Relaxed crystal structures

LaMg4Zn2 (Cmmm), relaxed in r2SCAN:
{"group": "Cmmm", "cell": {"a": 4.439, "b": 15.764, "c": 4.549}, "sites": [["La", "2a", 0, 0, 0], ["Mg", "4i", 0, 0.3211, 0], ["Mg", "4j", 0, 0.1792, 0.5], ["Zn", "4j", 0, 0.423, 0.5]]}

LaMg4Zn2 (P42/mnm), relaxed in r2SCAN:
{"group": "P4_2/mnm", "cell": {"a": 8.351, "c": 4.517}, "sites": [["La", "2b", 0, 0, 0.5], ["Mg", "8i", 0.0899, 0.3392, 0], ["Zn", "4g", 0.2135, 0.7865, 0]]}

LaMg4Zn2 (Pnnm), relaxed in r2SCAN:
{"group": "Pnnm", "cell": {"a": 8.085, "b": 8.576, "c": 4.536}, "sites": [["La", "2b", 0, 0, 0.5], ["Mg", "4g", 0.0812, 0.3383, 0], ["Mg", "4g", 0.3395, 0.0974, 0], ["Zn", "4g", 0.2265, 0.7965, 0]]}
